Relaxed point defects in CdSb2O6 (P2)

Each is one defect in a periodic cell, named by the atoms that it adds and removes. Nearby atoms may have rearranged, and its site needn't be the most stable one. Unless it was free, the lattice is the bulk crystal's, which may come from another functional.

Cd in place of one O atom (Cd9O47Sb16, charge +3, atomic moments summing to 0.7 μB), loosely relaxed in r2SCAN+rVV10:
72
Lattice="10.3092 0 -0.0137 5.1546 8.963 -0.0069 5.0569 0 9.4617" pbc="T T T"
Cd 2.593 4.136 0.009
Cd 7.76 4.148 0.009
O 9.626 4.507 1.104
O 4.472 4.561 1.105
O 9.446 7.312 1.114
O 4.132 1.728 1.231
O 6.686 2.727 1.231
O 6.85 5.945 1.18
O 11.931 5.932 1.18
O 9.334 1.516 1.253
O 11.885 2.772 1.332
O 12.107 8.718 1.324
O 6.999 8.761 1.267
Cd 15.278 8.463 2.104
Sb 2.56 1.355 2.34
Sb 7.627 1.367 2.296
Sb 5.096 3.141 2.327
Sb 10.272 3.126 2.344
Sb 7.868 7.177 2.33
Sb 12.457 7.185 2.554
O 11.15 1.526 3.342
O 8.622 2.766 3.296
O 8.463 8.797 3.333
O 6.043 1.692 3.398
O 3.493 2.747 3.405
O 13.785 6.009 3.379
O 13.495 8.776 3.389
O 6.097 7.291 3.544
O 5.775 4.517 3.561
O 10.919 4.498 3.631
O 8.616 5.887 3.575
O 10.939 7.354 3.678
Cd 7.664 4.11 4.687
Cd 12.832 4.156 4.697
Sb 15.427 5.996 4.692
Cd 5.034 0.258 4.791
Sb 10.173 5.961 4.848
Cd 10.299 0.251 5.002
O 11.923 5.969 5.819
O 14.465 7.336 5.762
O 9.215 1.833 5.91
O 14.656 4.578 5.854
O 6.74 5.958 5.87
O 9.282 7.324 5.933
O 14.427 1.75 6.028
O 11.821 2.74 5.992
O 6.639 2.769 5.982
O 9.45 4.549 5.976
O 12.054 8.85 6.049
O 17.305 8.832 6.048
Sb 7.662 1.423 7.041
Sb 12.863 7.253 7.017
Sb 12.82 1.404 7.101
Sb 10.243 3.136 7.084
Sb 15.391 3.208 7.058
Sb 17.936 7.232 7.085
O 13.597 8.851 8.011
O 11.186 1.707 8.144
O 8.649 2.775 8.128
O 18.64 8.828 8.148
O 6.13 1.869 8.199
O 13.814 2.782 8.151
O 11.002 4.535 8.24
O 13.733 5.962 8.237
O 11.231 7.305 8.21
O 16.139 4.574 8.251
O 16.296 7.34 8.276
O 8.546 6.039 8.4
Cd 5.148 0.211 8.958
Cd 10.189 0.22 9.418
Sb 10.31 5.978 9.356
Sb 15.376 6.003 9.382

Cd in place of one Sb atom (Cd9O48Sb15, charge -3), loosely relaxed in r2SCAN+rVV10:
72
Lattice="10.3092 0 -0.0137 5.1546 8.963 -0.0069 5.0569 0 9.4617" pbc="T T T"
Cd 10.274 0.239 0.004
Cd 2.598 4.215 0.007
Cd 5.181 0.212 0.057
O 14.733 7.405 1.001
O 9.507 4.535 1.133
O 4.491 4.561 1.111
O 11.833 5.789 1.062
O 6.857 5.947 1.146
O 9.327 7.327 1.101
O 6.997 0.071 1.189
O 4.149 1.779 1.259
O 9.348 1.785 1.263
O 11.891 2.794 1.291
O 6.745 2.854 1.336
O 6.996 8.853 1.327
Sb 10.275 3.198 2.34
Cd 12.861 7.208 2.346
Sb 2.553 1.41 2.361
Sb 7.707 1.387 2.353
Sb 5.139 3.199 2.367
Sb 7.707 7.245 2.354
O 6.066 1.786 3.443
O 11.264 1.779 3.448
O 3.524 2.795 3.416
O 8.671 2.853 3.372
O 8.42 8.854 3.381
O 8.418 0.072 3.517
O 5.906 4.535 3.576
O 10.923 4.56 3.598
O 13.889 5.794 3.633
O 8.558 5.945 3.56
O 16.398 7.327 3.593
O 10.986 7.403 3.69
Cd 5.142 0.238 4.703
Cd 10.235 0.211 4.65
Cd 12.817 4.216 4.699
Sb 15.424 5.989 4.711
Sb 10.201 6.068 4.744
Cd 7.692 4.135 4.753
O 14.734 4.459 5.866
O 9.533 4.552 5.892
O 6.727 5.92 5.933
O 11.872 5.952 5.922
O 9.217 7.331 5.909
O 14.498 7.314 5.885
O 9.294 1.749 6.006
O 14.417 1.673 5.994
O 6.696 2.722 6.043
O 11.86 2.804 6.038
O 12.106 8.827 6.078
O 17.16 8.826 6.061
Sb 7.69 1.361 7.1
Sb 12.783 1.361 7.068
Sb 15.39 3.098 7.077
Sb 10.237 3.166 7.084
Sb 12.854 7.231 7.054
Sb 17.927 7.23 7.102
O 13.776 2.722 8.125
O 8.614 2.804 8.13
O 13.622 8.828 8.094
O 18.675 8.827 8.076
O 6.055 1.674 8.173
O 11.179 1.75 8.163
O 13.745 5.921 8.236
O 8.599 5.95 8.247
O 16.045 4.459 8.29
O 10.938 4.552 8.279
O 11.254 7.332 8.259
O 16.283 7.314 8.272
Cd 12.781 4.134 9.415
Sb 15.356 5.989 9.445
Sb 10.27 6.07 9.425

Cd in place of one Sb atom (Cd9O48Sb15, charge -2, atomic moments summing to 0.9 μB), loosely relaxed in r2SCAN+rVV10:
72
Lattice="10.3092 0 -0.0137 5.1546 8.963 -0.0069 5.0569 0 9.4617" pbc="T T T"
Cd 5.16 0.21 0.025
Cd 10.292 0.236 -0.009
Cd 2.598 4.207 0.005
Sb 10.302 5.997 -0.011
O 14.728 7.406 1
O 9.528 4.531 1.135
O 4.489 4.556 1.11
O 11.851 5.802 1.101
O 6.856 5.945 1.147
O 9.341 7.333 1.105
O 6.981 0.023 1.24
O 4.16 1.758 1.266
O 9.337 1.774 1.269
O 6.739 2.828 1.309
O 11.892 2.79 1.296
O 6.998 8.846 1.322
Sb 10.281 3.192 2.349
Cd 12.866 7.234 2.342
Sb 2.552 1.397 2.361
Sb 7.706 1.423 2.355
Sb 5.131 3.192 2.359
Sb 7.708 7.244 2.353
O 6.074 1.776 3.438
O 11.253 1.759 3.444
O 3.518 2.795 3.408
O 8.676 2.827 3.4
O 8.415 8.847 3.386
O 8.427 0.023 3.466
O 5.884 4.533 3.574
O 10.927 4.551 3.603
O 13.859 5.809 3.605
O 8.561 5.943 3.557
O 16.381 7.33 3.586
O 10.996 7.404 3.691
Cd 5.125 0.233 4.715
Cd 10.254 0.208 4.677
Cd 12.819 4.205 4.706
Sb 15.422 5.997 4.705
Sb 10.207 6.067 4.746
Cd 7.686 4.156 4.755
O 14.724 4.483 5.862
O 9.533 4.551 5.891
O 6.719 5.933 5.933
O 11.882 5.947 5.916
O 9.225 7.33 5.911
O 14.489 7.327 5.858
O 9.291 1.741 5.999
O 14.418 1.691 5.991
O 6.692 2.736 6.037
O 11.858 2.801 6.042
O 12.111 8.832 6.063
O 17.173 8.827 6.068
Sb 7.683 1.368 7.095
Sb 12.792 1.366 7.071
Sb 15.391 3.115 7.076
Sb 10.236 3.164 7.084
Sb 12.846 7.233 7.052
Sb 17.937 7.232 7.103
O 13.782 2.734 8.129
O 8.618 2.798 8.13
O 13.61 8.828 8.086
O 18.673 8.832 8.09
O 6.054 1.69 8.172
O 11.183 1.738 8.167
O 13.753 5.934 8.236
O 10.938 4.548 8.283
O 16.054 4.48 8.295
O 8.59 5.948 8.255
O 11.247 7.331 8.255
O 16.296 7.325 8.299
Cd 12.788 4.152 9.412
Sb 10.268 6.068 9.423

Sb in place of one O atom (Cd8O47Sb17, charge +1), loosely relaxed in r2SCAN+rVV10:
72
Lattice="10.3092 0 -0.0137 5.1546 8.963 -0.0069 5.0569 0 9.4617" pbc="T T T"
O 9.546 4.525 1.026
O 9.48 7.327 1.036
O 11.799 5.793 1.061
O 9.312 1.666 1.232
O 4.38 4.531 1.208
O 6.88 5.95 1.234
O 4.134 1.724 1.284
O 6.655 2.803 1.289
O 7.055 8.772 1.272
O 11.92 2.797 1.439
O 12.034 8.916 1.401
Sb 15.25 8.597 2.148
Sb 10.224 3.202 2.27
Sb 12.662 7.058 2.314
Sb 7.953 7.153 2.252
Sb 2.581 1.326 2.379
Sb 7.611 1.463 2.357
Sb 5.068 3.172 2.393
O 11.066 1.293 3.232
O 8.617 2.903 3.288
O 8.478 8.736 3.341
O 8.603 0.148 3.49
O 6.055 1.779 3.495
O 3.501 2.628 3.529
O 16.227 7.408 3.511
O 5.843 4.536 3.579
O 10.932 4.457 3.595
O 13.745 5.788 3.644
O 8.652 5.911 3.56
O 11.123 7.297 3.588
Cd 5.104 0.208 4.714
Cd 12.807 4.117 4.743
Sb 15.351 5.956 4.694
Cd 7.678 4.149 4.757
Sb 10.25 6 4.778
Cd 10.253 0.249 5.15
O 6.71 6.005 5.764
O 14.471 7.314 5.828
O 9.208 1.905 5.923
O 14.682 4.485 5.874
O 9.517 4.572 5.914
O 11.906 5.933 5.868
O 9.304 7.339 5.879
O 11.808 2.689 5.983
O 6.661 2.763 6.031
O 17.328 8.835 6.017
O 12.09 8.88 6.033
O 14.485 1.618 6.112
Sb 17.924 7.204 7.029
Sb 12.857 7.252 7.006
Sb 7.683 1.425 7.07
Sb 12.813 1.379 7.119
Sb 15.387 3.149 7.078
Sb 10.244 3.19 7.094
O 13.639 8.859 8.007
O 11.182 1.731 8.146
O 13.774 2.786 8.143
O 8.671 2.757 8.159
O 16.137 4.54 8.2
O 8.456 5.921 8.2
O 13.722 5.926 8.198
O 11.301 7.279 8.189
O 16.271 7.353 8.212
O 18.588 8.787 8.163
O 6.147 1.849 8.261
O 10.895 4.558 8.308
Cd 5.144 0.118 8.83
Sb 15.358 5.986 9.288
Cd 10.233 0.246 9.45
Cd 12.722 4.183 9.437
Sb 10.164 6.066 9.415
Cd 7.635 4.105 9.454

Sb in place of one O atom (Cd8O47Sb17, charge +3), loosely relaxed in r2SCAN+rVV10:
72
Lattice="10.3092 0 -0.0137 5.1546 8.963 -0.0069 5.0569 0 9.4617" pbc="T T T"
Cd 2.603 4.156 0.045
Cd 7.725 4.21 0.022
Sb 5.17 6.026 -0.005
O 9.646 4.529 1.104
O 9.485 7.324 1.146
O 4.439 4.49 1.203
O 11.957 5.978 1.194
O 9.363 1.609 1.267
O 4.189 1.684 1.317
O 6.717 2.747 1.28
O 6.932 5.906 1.275
O 7.054 8.791 1.281
O 12.088 8.778 1.424
O 11.981 2.851 1.52
Sb 15.393 8.651 1.862
Sb 7.665 1.423 2.342
Sb 7.926 7.131 2.349
Sb 2.627 1.345 2.405
Sb 5.115 3.142 2.386
Sb 10.279 3.206 2.359
Sb 12.503 7.214 2.568
O 11.058 1.273 3.193
O 13.678 8.82 3.346
O 8.679 2.787 3.363
O 13.761 5.991 3.405
O 16.284 7.42 3.401
O 8.464 8.749 3.374
O 6.127 1.754 3.488
O 3.56 2.634 3.565
O 5.819 4.548 3.576
O 10.939 4.508 3.675
O 8.649 5.912 3.667
O 11.013 7.38 3.729
Cd 5.051 0.307 4.718
Cd 12.847 4.155 4.732
Sb 15.403 6.014 4.651
Cd 7.66 4.105 4.756
Sb 10.207 6.001 4.918
Cd 10.247 0.282 5.066
O 14.457 7.339 5.746
O 14.697 4.55 5.847
O 6.718 6.034 5.772
O 11.952 5.951 5.853
O 9.184 1.877 5.964
O 11.778 2.714 5.974
O 9.451 4.577 5.998
O 9.323 7.393 6.013
O 17.286 8.852 6.043
O 6.638 2.776 6.076
O 12.009 8.864 6.142
O 14.484 1.619 6.182
Sb 12.944 7.223 7.048
Sb 7.668 1.437 7.138
Sb 12.766 1.422 7.134
Sb 10.225 3.18 7.131
Sb 15.384 3.208 7.134
Sb 17.861 7.233 7.091
Cd 10.273 8.879 7.948
O 13.682 8.851 8.002
O 13.738 2.86 8.127
O 11.159 1.75 8.181
O 8.654 2.765 8.211
O 13.816 5.914 8.238
O 18.491 8.843 8.235
O 6.089 1.812 8.307
O 10.929 4.547 8.319
O 16.176 4.582 8.275
O 8.469 6.007 8.292
O 11.436 7.185 8.286
O 16.236 7.365 8.268
Cd 10.223 0.23 9.445
Sb 15.401 6.016 9.4

Sb in place of one O atom (Cd8O47Sb17, charge +5), loosely relaxed in r2SCAN+rVV10:
72
Lattice="10.3092 0 -0.0137 5.1546 8.963 -0.0069 5.0569 0 9.4617" pbc="T T T"
Cd 7.779 4.14 0.038
O 9.64 4.51 1.123
O 4.513 4.56 1.105
O 9.443 7.331 1.124
O 6.712 2.663 1.203
O 11.912 5.908 1.192
O 6.822 5.966 1.228
O 9.459 1.187 1.298
O 4.141 1.725 1.286
O 11.942 2.843 1.392
O 12.062 8.678 1.436
O 6.838 8.796 1.4
Sb 15.229 8.276 1.863
Sb 7.69 1.334 2.276
Sb 7.914 7.178 2.342
Sb 2.571 1.411 2.417
Sb 5.151 3.137 2.353
Sb 10.381 3.261 2.432
Sb 12.41 7.108 2.597
O 8.674 2.795 3.175
O 13.735 8.7 3.289
O 8.448 8.8 3.344
O 11.189 1.645 3.42
O 6.172 1.732 3.445
O 13.764 5.965 3.399
O 16.246 7.424 3.44
O 3.584 2.739 3.488
O 5.803 4.573 3.557
O 8.603 5.926 3.636
O 10.969 4.638 3.673
O 10.941 7.409 3.754
Cd 7.673 4.062 4.672
Cd 12.852 4.167 4.745
Sb 15.397 6.002 4.725
Cd 5.048 0.336 4.762
Sb 10.164 6.025 4.944
Cd 10.316 0.278 5.01
O 6.758 6.027 5.805
O 14.452 7.356 5.775
O 9.188 1.85 5.89
O 14.673 4.577 5.889
O 11.923 5.995 5.877
O 11.832 2.743 5.989
O 6.64 2.78 6.024
O 9.433 4.558 5.981
O 9.294 7.375 6.045
O 17.315 8.845 6.047
O 14.471 1.698 6.13
O 11.997 8.857 6.147
Sb 7.678 1.44 7.081
Sb 12.798 1.416 7.12
Sb 10.244 3.129 7.059
Sb 15.403 3.217 7.11
Sb 12.888 7.262 7.054
Sb 17.903 7.254 7.115
O 11.161 1.711 8.133
O 8.685 2.782 8.147
O 13.602 8.856 8.054
O 13.828 2.76 8.204
O 11.056 4.507 8.206
O 16.163 4.614 8.249
O 18.52 8.837 8.23
O 6.181 1.924 8.29
O 13.73 5.952 8.269
O 11.274 7.266 8.316
O 16.278 7.345 8.288
Cd 5.117 0.172 8.517
O 8.586 6.102 8.491
Sb 10.351 5.891 9.331
Cd 10.213 0.247 9.438
Cd 7.667 4.146 9.45
Sb 15.372 6.006 9.388

Sb in place of one O atom (Cd8O47Sb17, charge +2, atomic moments summing to 0.8 μB), loosely relaxed in r2SCAN+rVV10:
72
Lattice="10.3092 0 -0.0137 5.1546 8.963 -0.0069 5.0569 0 9.4617" pbc="T T T"
Cd 2.573 4.115 0
O 9.584 4.523 1.034
O 11.85 5.864 1.087
O 9.478 7.329 1.061
O 4.398 4.49 1.188
O 6.903 5.93 1.239
O 9.342 1.62 1.259
O 4.155 1.691 1.285
O 6.686 2.768 1.283
O 7.012 8.774 1.285
O 12.06 8.853 1.411
O 11.932 2.796 1.461
Sb 15.308 8.6 2.103
Sb 10.24 3.211 2.288
Sb 7.949 7.132 2.276
Sb 2.604 1.324 2.382
Sb 7.628 1.441 2.363
Sb 5.082 3.148 2.379
Sb 12.576 7.118 2.404
O 11.063 1.259 3.225
O 8.647 2.853 3.314
O 8.481 8.727 3.333
O 8.571 0.039 3.456
O 6.07 1.758 3.486
O 3.512 2.631 3.526
O 13.749 5.874 3.542
O 16.262 7.405 3.48
O 5.816 4.532 3.577
O 10.941 4.482 3.601
O 8.652 5.896 3.583
O 11.07 7.327 3.619
Cd 5.077 0.233 4.745
Cd 7.665 4.134 4.744
Cd 12.82 4.133 4.718
Sb 15.365 5.973 4.679
Sb 10.229 5.994 4.819
Cd 10.244 0.253 5.152
O 11.925 5.943 5.835
O 6.706 6.009 5.762
O 14.458 7.318 5.796
O 9.194 1.897 5.928
O 14.667 4.521 5.858
O 9.497 4.563 5.925
O 9.302 7.349 5.9
O 11.801 2.705 5.974
O 6.644 2.774 6.037
O 17.323 8.84 6.012
O 12.07 8.882 6.047
O 14.473 1.652 6.108
Sb 17.912 7.214 7.036
Sb 12.865 7.256 7.008
Sb 7.669 1.429 7.08
Sb 12.804 1.396 7.11
Sb 10.238 3.182 7.098
Sb 15.373 3.18 7.083
O 13.632 8.86 8.009
O 11.178 1.731 8.144
O 13.77 2.795 8.15
O 8.664 2.757 8.166
O 16.138 4.563 8.213
O 8.445 5.926 8.202
O 13.737 5.934 8.201
O 11.31 7.255 8.182
O 16.259 7.364 8.214
O 18.566 8.804 8.168
O 6.13 1.865 8.269
O 10.909 4.556 8.294
Cd 5.142 0.093 8.723
Sb 15.363 6.006 9.304
Cd 10.23 0.237 9.428
Cd 12.737 4.192 9.442
Sb 10.169 6.044 9.411

Sb in place of one O atom (Cd8O47Sb17, charge +4, atomic moments summing to 0.8 μB), loosely relaxed in r2SCAN+rVV10:
72
Lattice="10.3092 0 -0.0137 5.1546 8.963 -0.0069 5.0569 0 9.4617" pbc="T T T"
Cd 2.6 4.15 0.045
Cd 7.746 4.183 0.022
O 9.636 4.521 1.112
O 9.466 7.316 1.142
O 4.455 4.556 1.177
O 6.871 5.924 1.248
O 11.945 5.956 1.199
O 9.362 1.554 1.254
O 4.179 1.726 1.301
O 6.709 2.754 1.274
O 7.053 8.79 1.275
O 12.077 8.758 1.427
O 11.975 2.858 1.52
Sb 15.394 8.65 1.859
Sb 7.655 1.41 2.324
Sb 7.906 7.149 2.349
Sb 2.62 1.35 2.399
Sb 5.12 3.164 2.382
Sb 10.278 3.192 2.365
Sb 12.493 7.188 2.571
O 11.05 1.261 3.184
O 8.671 2.773 3.347
O 13.721 8.789 3.292
O 13.769 5.981 3.412
O 16.29 7.413 3.393
O 8.47 8.763 3.371
O 6.124 1.753 3.476
O 3.559 2.665 3.541
O 5.826 4.564 3.566
O 10.928 4.504 3.687
O 8.633 5.915 3.651
O 11.007 7.373 3.742
Cd 5.052 0.306 4.718
Cd 7.66 4.096 4.748
Cd 12.847 4.164 4.744
Sb 15.411 6.019 4.667
Sb 10.193 5.995 4.92
Cd 10.265 0.282 5.067
O 14.453 7.346 5.749
O 14.703 4.556 5.848
O 6.742 6.038 5.79
O 11.94 5.96 5.875
O 9.173 1.864 5.953
O 11.774 2.707 5.959
O 9.432 4.583 6.018
O 9.321 7.378 6.04
O 17.299 8.847 6.045
O 6.639 2.768 6.067
O 14.486 1.624 6.174
O 11.993 8.851 6.169
Sb 7.668 1.44 7.144
Sb 12.767 1.423 7.127
Sb 10.221 3.161 7.109
Sb 15.393 3.212 7.128
Sb 12.934 7.225 7.056
Sb 17.875 7.242 7.111
Cd 10.262 8.92 7.949
O 13.664 8.844 8.018
O 13.751 2.85 8.122
O 11.158 1.745 8.173
O 8.659 2.779 8.204
O 13.795 5.918 8.245
O 18.486 8.847 8.245
O 6.1 1.83 8.315
O 10.972 4.528 8.283
O 16.182 4.592 8.272
O 11.403 7.205 8.335
O 16.248 7.354 8.278
O 8.537 6.078 8.415
Cd 10.217 0.233 9.448
Sb 10.296 5.966 9.416
Sb 15.394 6.009 9.404

Sb in place of one Cd atom (Cd7O48Sb17, charge +3), loosely relaxed in r2SCAN+rVV10:
72
Lattice="10.3092 0 -0.0137 5.1546 8.963 -0.0069 5.0569 0 9.4617" pbc="T T T"
O 14.618 7.531 0.995
O 9.58 4.552 1.117
O 6.782 5.981 1.14
O 9.317 7.351 1.112
O 9.415 1.508 1.157
O 4.15 1.758 1.24
O 11.872 2.825 1.241
O 4.437 4.595 1.157
O 11.94 5.983 1.188
O 6.786 8.931 1.229
O 6.74 2.749 1.256
O 12.085 8.795 1.322
Sb 2.533 1.444 2.309
Sb 7.69 1.354 2.302
Sb 5.14 3.159 2.343
Sb 10.333 3.239 2.347
Sb 7.697 7.212 2.351
Sb 12.735 7.264 2.446
O 8.69 2.774 3.238
O 8.379 8.845 3.253
O 6.12 1.755 3.446
O 11.248 1.783 3.408
O 3.523 2.795 3.389
O 13.586 8.839 3.357
O 13.785 5.979 3.474
O 16.366 7.375 3.534
O 5.845 4.541 3.563
O 10.968 4.595 3.593
O 8.592 5.945 3.553
O 11.135 7.372 3.64
Cd 5.051 0.272 4.715
Cd 10.292 0.269 4.713
Cd 7.671 4.055 4.711
Cd 12.829 4.183 4.706
Sb 15.448 6.041 4.66
Sb 10.201 6.039 4.762
O 14.681 4.599 5.834
O 14.51 7.372 5.779
O 9.491 4.543 5.875
O 6.749 5.944 5.878
O 11.862 5.98 5.943
O 9.282 7.376 5.885
O 9.228 1.754 5.982
O 14.406 1.783 6.011
O 11.828 2.801 6.044
O 12.065 8.84 6.058
O 6.658 2.778 6.195
O 17.273 8.844 6.166
Sb 12.908 7.264 6.98
Sb 7.658 1.353 7.125
Sb 12.812 1.444 7.123
Sb 10.207 3.159 7.086
Sb 15.322 3.238 7.075
Sb 17.953 7.209 7.066
O 13.566 8.798 8.097
O 11.193 1.757 8.19
O 8.608 2.746 8.172
O 13.788 2.817 8.183
O 13.713 5.984 8.231
O 18.871 8.932 8.189
O 5.932 1.511 8.274
O 10.908 4.593 8.276
O 16.073 4.551 8.307
O 8.564 5.981 8.29
O 16.336 7.35 8.307
O 11.046 7.528 8.413
Sb 15.356 0.135 9.437
Cd 10.2 0.239 9.445
Cd 7.649 4.213 9.439
Cd 12.756 4.215 9.449
Sb 10.203 6.023 9.446
Sb 15.355 6.055 9.441

Sb in place of one Cd atom (Cd7O48Sb17, charge +1), loosely relaxed in r2SCAN+rVV10:
72
Lattice="10.3092 0 -0.0137 5.1546 8.963 -0.0069 5.0569 0 9.4617" pbc="T T T"
O 14.545 7.453 1.042
O 9.585 4.548 1.128
O 9.323 7.35 1.118
O 9.351 1.652 1.222
O 4.426 4.569 1.152
O 6.773 5.967 1.165
O 11.936 5.979 1.171
O 4.156 1.747 1.261
O 6.726 2.777 1.283
O 11.883 2.805 1.275
O 12.093 8.836 1.33
O 6.866 8.878 1.294
Sb 2.545 1.421 2.347
Sb 7.681 1.389 2.343
Sb 5.124 3.166 2.356
Sb 10.3 3.201 2.352
Sb 7.701 7.234 2.359
Sb 12.803 7.265 2.386
O 8.67 2.796 3.331
O 8.413 8.848 3.327
O 11.243 1.77 3.429
O 3.512 2.799 3.406
O 13.585 8.853 3.365
O 6.089 1.757 3.453
O 8.609 5.954 3.547
O 13.783 5.969 3.503
O 5.825 4.548 3.57
O 10.967 4.571 3.576
O 11.179 7.359 3.596
O 16.358 7.355 3.552
Cd 5.072 0.247 4.722
Cd 10.273 0.245 4.708
Cd 7.675 4.132 4.718
Cd 12.827 4.192 4.709
Sb 10.233 6.041 4.73
Sb 15.42 6.039 4.684
O 14.689 4.574 5.845
O 14.469 7.358 5.816
O 9.522 4.554 5.866
O 6.735 5.956 5.881
O 11.87 5.972 5.909
O 9.292 7.357 5.861
O 9.257 1.759 5.977
O 14.41 1.767 5.994
O 11.836 2.805 6.032
O 6.678 2.793 6.099
O 12.066 8.849 6.055
O 17.238 8.847 6.09
Sb 12.848 7.263 7.03
Sb 7.667 1.385 7.087
Sb 12.801 1.419 7.085
Sb 10.221 3.169 7.078
Sb 15.358 3.201 7.067
Sb 17.95 7.231 7.059
O 8.616 2.781 8.146
O 13.772 2.805 8.145
O 13.562 8.835 8.086
O 18.784 8.867 8.121
O 5.997 1.648 8.213
O 11.188 1.747 8.17
O 13.711 5.977 8.247
O 16.068 4.547 8.296
O 10.919 4.57 8.284
O 8.568 5.968 8.271
O 16.326 7.35 8.3
O 11.109 7.444 8.369
Cd 10.202 0.233 9.448
Sb 15.354 0.184 9.439
Cd 7.628 4.206 9.447
Cd 12.773 4.202 9.445
Sb 10.202 6.012 9.448
Sb 15.354 6.049 9.441

Sb in place of one Cd atom (Cd7O48Sb17, charge +2, atomic moments summing to 0.9 μB), loosely relaxed in r2SCAN+rVV10:
72
Lattice="10.3092 0 -0.0137 5.1546 8.963 -0.0069 5.0569 0 9.4617" pbc="T T T"
O 14.591 7.515 1.005
O 9.582 4.545 1.117
O 6.776 5.975 1.146
O 9.312 7.355 1.111
O 9.402 1.546 1.18
O 4.153 1.753 1.247
O 11.874 2.81 1.244
O 4.43 4.586 1.157
O 11.944 5.984 1.177
O 6.8 8.918 1.249
O 6.738 2.76 1.269
O 12.091 8.812 1.319
Sb 2.537 1.438 2.322
Sb 7.686 1.363 2.318
Sb 5.133 3.164 2.348
Sb 10.323 3.22 2.343
Sb 7.696 7.22 2.353
Sb 12.766 7.265 2.422
O 8.682 2.779 3.27
O 8.389 8.85 3.279
O 6.105 1.751 3.446
O 11.245 1.776 3.414
O 3.514 2.803 3.392
O 13.59 8.845 3.361
O 13.792 5.976 3.486
O 16.363 7.37 3.543
O 5.841 4.542 3.566
O 10.969 4.587 3.579
O 8.597 5.947 3.55
O 11.153 7.369 3.621
Cd 5.057 0.259 4.719
Cd 10.287 0.258 4.712
Cd 7.671 4.083 4.716
Cd 12.827 4.193 4.707
Sb 10.212 6.041 4.746
Sb 15.44 6.04 4.673
O 14.684 4.587 5.839
O 14.497 7.369 5.797
O 9.502 4.544 5.867
O 6.747 5.947 5.882
O 11.861 5.977 5.931
O 9.288 7.373 5.873
O 9.24 1.751 5.984
O 14.407 1.776 6.005
O 11.834 2.807 6.043
O 12.062 8.844 6.058
O 17.263 8.851 6.138
O 6.663 2.778 6.163
Sb 12.885 7.264 6.997
Sb 7.66 1.362 7.115
Sb 12.808 1.438 7.111
Sb 10.212 3.164 7.083
Sb 15.331 3.22 7.075
Sb 17.956 7.222 7.065
O 13.562 8.811 8.099
O 11.189 1.753 8.183
O 8.607 2.761 8.161
O 13.784 2.805 8.178
O 13.709 5.983 8.239
O 18.853 8.917 8.169
O 5.943 1.545 8.254
O 16.072 4.546 8.301
O 10.916 4.585 8.275
O 8.569 5.976 8.284
O 16.34 7.354 8.308
O 11.064 7.511 8.41
Cd 10.201 0.234 9.447
Sb 15.355 0.15 9.439
Cd 7.64 4.213 9.444
Cd 12.763 4.211 9.448
Sb 10.201 6.016 9.446
Sb 15.355 6.055 9.44
